Relaxed point defects in SnP2O6 (Pbca)

Each is one defect in a periodic cell, named by the atoms that it adds and removes. Nearby atoms may have rearranged, and its site needn't be the most stable one. Unless it was free, the lattice is the bulk crystal's, which may come from another functional.

Mn in place of one Sn atom (MnO96P32Sn15, charge -3, atomic moments summing to 4.2 μB), loosely relaxed in HSE06:
144
Lattice="7.3286 -9.1096 0 -7.3286 -9.1096 0 0 0 -16.1622" pbc="T T T"
O 2.632 -7.732 -15.88
O -1.693 -15.129 -15.706
O -0.841 -12.192 -15.726
O -5.223 -7.69 -15.65
O -0.774 -3.041 -15.573
O -1.549 -6.111 -15.514
P 0.696 -11.863 -15.407
P 0.772 -2.772 -15.4
O -6.248 -10.431 -15.305
P -2.138 -11.434 -15.207
P 5.292 -11.269 -15.086
O 0.826 -10.392 -15.138
O -3.238 -12.423 -15.015
O 4.2 -12.127 -14.639
O -3.074 -7.699 -14.371
P 2.859 -7.373 -14.355
O 1.12 -12.779 -14.333
O 1.271 -3.64 -14.309
P -1.727 -15.603 -14.194
O 5.84 -10.223 -14.161
O 4.426 -7.578 -14.192
P -4.621 -7.374 -14.225
O -1.792 -10.558 -14.066
Mn -7.094 -9.084 -14.067
O -0.626 -7.889 -14.074
P -1.727 -6.873 -14.124
O 2.551 -5.934 -14.141
O -0.483 -16.326 -13.861
O 2.531 -15.048 -13.904
O 2.194 -8.386 -13.509
O -2.11 -14.453 -13.342
O -5.229 -8.397 -13.323
Sn 0.209 -9.609 -13.206
Sn 3.155 -4.109 -13.201
O -1.874 -5.92 -13.025
Sn 2.6 -13.342 -12.665
Sn -0.409 -13.038 -11.304
Sn 4.088 -9.318 -11.202
O 1.54 -5.775 -11.086
Sn -0.481 -4.378 -11.104
O 2.511 -15.047 -11.043
Sn -3.268 -9.64 -10.97
O 6.039 -8.18 -10.773
O -1.235 -8.499 -10.588
O 2.022 -10.28 -10.355
O 3.203 -7.562 -10.333
O -0.575 -14.901 -10.221
O -5.371 -10.572 -10.13
O 1.02 -16.816 -10.042
P -4.936 -6.922 -9.967
P 2.032 -6.691 -10.03
O -2.335 -3.616 -9.979
P -0.497 -16.358 -9.938
O -2.484 -12.908 -9.898
O -1.055 -6.041 -9.894
O -3.881 -7.97 -9.836
P -0.73 -7.476 -9.643
O 0.531 -12.164 -9.498
O 0.848 -7.639 -9.549
O 0.586 -3.471 -9.371
P 1.639 -11.197 -9.259
O 4.672 -10.288 -9.336
O -2.677 -10.497 -9.119
P 1.584 -2.414 -9.056
P 4.471 -11.736 -9.016
P -2.895 -11.962 -8.852
O 2.919 -12.029 -8.801
O 2.353 -5.832 -8.749
O 2.315 -15.261 -8.581
O -4.422 -12.193 -8.48
O -0.786 -16.656 -8.407
O -1.187 -7.856 -8.178
O 1.291 -10.349 -7.961
O 4.637 -6.126 -7.947
O 1.061 -1.62 -7.782
O -2.276 -2.931 -7.585
O -2.176 -12.304 -7.494
O -2.861 -6.205 -7.393
P 3.134 -6.15 -7.399
P -1.401 -15.79 -7.205
P -4.409 -6.477 -7.153
O 2.778 -7.58 -7.069
O -0.445 -14.688 -6.917
O -4.638 -7.924 -6.85
P -1.577 -7.009 -6.877
O -0.724 -10.529 -6.552
O -0.496 -6.045 -6.59
P 0.851 -10.707 -6.475
O 4.056 -10.08 -6.413
O 2.954 -5.114 -6.396
P 0.649 -1.939 -6.273
O -0.848 -1.387 -6.268
O 2.418 -14.587 -6.194
O 1.181 -12.134 -6.205
P -1.927 -11.497 -6.15
P 5.05 -11.178 -6.236
O 5.521 -7.561 -6.087
O 0.641 -3.393 -6.013
O -3.118 -10.639 -5.904
O -2.002 -7.952 -5.815
O 1.378 -9.659 -5.57
O -5.906 -10.14 -5.393
Sn 3.331 -8.449 -5.234
Sn 0.564 -13.857 -5.064
O -1.485 -12.447 -5.11
O 4.888 -12.076 -5.094
Sn -4.002 -8.902 -4.986
Sn 0.432 -5.159 -4.649
Sn -2.414 -4.783 -3.591
O 1.711 -12.406 -3.088
Sn 3.868 -5.003 -3.107
O 1.929 -3.495 -3.008
Sn 7.038 -8.761 -2.89
Sn -0.317 -8.724 -2.918
O -2.326 -9.971 -2.703
O 5.016 -9.768 -2.639
O 0.409 -1.587 -2.204
O -2.501 -3.148 -2.112
O -1.468 -14.946 -2.022
O -2.725 -12.395 -1.971
P 1.575 -11.462 -1.983
O 0.455 -10.463 -2.011
O 1.651 -7.861 -2.009
P 1.572 -2.487 -1.981
O -5.69 -7.847 -1.924
P -2.943 -10.937 -1.768
P 4.485 -10.861 -1.777
O -4.508 -10.653 -1.713
O 2.909 -10.642 -1.719
O -1.113 -5.503 -1.744
O 2.957 -5.811 -1.276
O -1.037 -7.936 -1.018
O -4.273 -5.897 -0.996
O 6.403 -8.024 -0.871
P 2.012 -6.911 -0.937
P -5.371 -6.837 -0.874
P -0.908 -15.63 -0.836
P -0.82 -6.485 -0.696
O 1.401 -12.24 -0.59
O 1.359 -3.282 -0.622
O 0.569 -15.151 -0.547
O -2.51 -10.533 -0.296
O 4.905 -10.522 -0.286
O 0.716 -6.299 -0.263

Mn in place of one Sn atom (MnO96P32Sn15, charge -1, atomic moments summing to 4.3 μB), loosely relaxed in HSE06:
144
Lattice="7.3286 -9.1096 0 -7.3286 -9.1096 0 0 0 -16.1622" pbc="T T T"
O 2.315 -7.731 -15.895
O -5.092 -7.722 -15.842
O -1.65 -6.155 -15.755
O -1.581 -15.185 -15.664
O -0.744 -3.105 -15.496
O -0.705 -12.231 -15.406
P 0.806 -2.763 -15.262
P 0.793 -11.758 -15.136
O 0.988 -1.303 -15.086
P -2.049 -11.448 -15.023
P 5.324 -11.359 -15.046
O 0.817 -10.274 -14.977
O -3.145 -12.442 -14.912
O 4.197 -12.299 -14.798
O -3.08 -7.707 -14.423
O 4.318 -7.676 -14.437
P -4.641 -7.393 -14.355
P 2.76 -7.367 -14.416
P -1.81 -6.755 -14.288
P -1.775 -15.801 -14.201
O 2.542 -5.918 -14.2
O 1.293 -3.665 -14.202
O 2.498 -15.043 -14.125
O 1.357 -12.567 -14.035
O 5.7 -10.404 -13.981
O -0.64 -7.635 -14.029
O -0.606 -16.632 -13.852
O -1.787 -10.535 -13.89
O 2.139 -8.324 -13.475
Mn 0.166 -0.286 -13.469
O -5.267 -8.361 -13.43
O -2.114 -5.631 -13.382
O -2.163 -14.701 -13.287
Sn 3.294 -13.35 -13.074
Sn 0.164 -9.385 -13.051
Sn 3.188 -4.221 -13.085
Sn -0.393 -3.542 -11.411
Sn -0.379 -13.373 -11.156
Sn 4.01 -9.321 -11.134
Sn -3.303 -9.213 -11.143
O 2.016 -5.619 -10.987
O 1.657 -14.727 -10.849
O -1.399 -8.051 -10.778
O 6.02 -8.324 -10.728
O 1.919 -10.483 -10.432
O -5.293 -10.221 -10.345
O -2.318 -3.294 -10.301
O -2.298 -12.574 -10.244
O 3.231 -7.664 -10.059
O -4.143 -7.526 -10.108
O -1.057 -15.006 -9.971
P 2.117 -6.662 -9.965
P -5.321 -6.656 -9.858
O -0.964 -5.662 -9.899
O 0.784 -7.505 -9.803
P -0.773 -7.106 -9.805
P -0.797 -16.456 -9.742
O 0.76 -16.709 -9.58
O 0.557 -3.02 -9.517
O 0.538 -12.385 -9.431
P 1.639 -11.388 -9.3
P -5.635 -11.196 -9.289
O -2.663 -10.247 -9.292
P -2.821 -11.726 -9.15
O 4.493 -10.198 -9.187
P 4.465 -11.692 -9.123
O 2.966 -12.182 -8.895
O -4.356 -12.074 -8.924
O 2.248 -5.982 -8.511
O 2.215 -15.07 -8.442
O 5.983 -7.73 -8.308
O -1.227 -7.637 -8.346
O 1.355 -10.517 -7.994
O -5.909 -10.411 -7.929
O -2.185 -12.214 -7.789
O -2.162 -3.077 -7.801
O -2.9 -6.034 -7.375
O 4.422 -6.037 -7.36
P 2.886 -6.436 -7.156
P -4.413 -6.431 -7.111
P -1.61 -15.987 -6.992
O -4.516 -7.92 -6.971
O 2.798 -7.923 -6.985
P -1.568 -6.857 -7.023
O -0.477 -15.026 -6.837
O -0.49 -5.855 -6.778
O -0.701 -10.598 -6.63
O -0.684 -1.451 -6.63
P 0.854 -10.907 -6.548
P 0.876 -1.747 -6.513
P -1.963 -11.535 -6.372
P 5.386 -11.507 -6.377
O 1.085 -3.214 -6.351
O 1.062 -12.371 -6.349
O -3.12 -10.635 -6.1
O 4.22 -10.62 -6.105
O 2.38 -14.739 -5.985
O 2.346 -5.62 -6.043
O -1.878 -7.825 -5.942
O 5.427 -7.802 -5.873
O 1.445 -9.982 -5.556
O -5.89 -9.945 -5.489
O -1.627 -12.591 -5.395
O -1.605 -3.451 -5.399
Sn 0.393 -13.987 -5.14
Sn -3.868 -8.877 -5.127
Sn 3.408 -8.881 -5.134
Sn 0.414 -4.832 -5.125
Sn -0.273 -8.902 -2.989
Sn -3.335 -14.053 -2.939
Sn 7.076 -8.832 -2.945
Sn -3.359 -4.946 -2.907
O 2.074 -3.423 -2.87
O 2.004 -12.612 -2.713
O -2.238 -10.009 -2.601
O 5.118 -9.992 -2.623
O -5.624 -7.751 -2.111
O 1.689 -7.773 -2.147
O 0.555 -1.515 -2.088
O -1.427 -14.851 -1.968
O 0.519 -10.648 -2.023
O -1.403 -5.732 -2.023
O -2.609 -12.401 -1.821
P 1.687 -11.531 -1.755
O -2.626 -3.268 -1.821
P 1.702 -2.432 -1.835
P -2.817 -10.94 -1.605
P 4.506 -10.91 -1.638
O 2.952 -10.581 -1.576
O -4.37 -10.627 -1.488
O 3.009 -5.816 -1.192
O -0.927 -8.039 -1.098
O -4.277 -5.833 -1.126
O 6.432 -8.008 -0.989
P 1.958 -6.859 -1.015
P -5.367 -6.841 -0.972
P -0.888 -6.555 -0.905
P -0.877 -15.628 -0.834
O 0.63 -15.164 -0.581
O 0.609 -6.122 -0.577
O 1.426 -3.215 -0.489
O 1.514 -12.173 -0.318
O -2.294 -10.559 -0.169
O 4.99 -10.513 -0.193
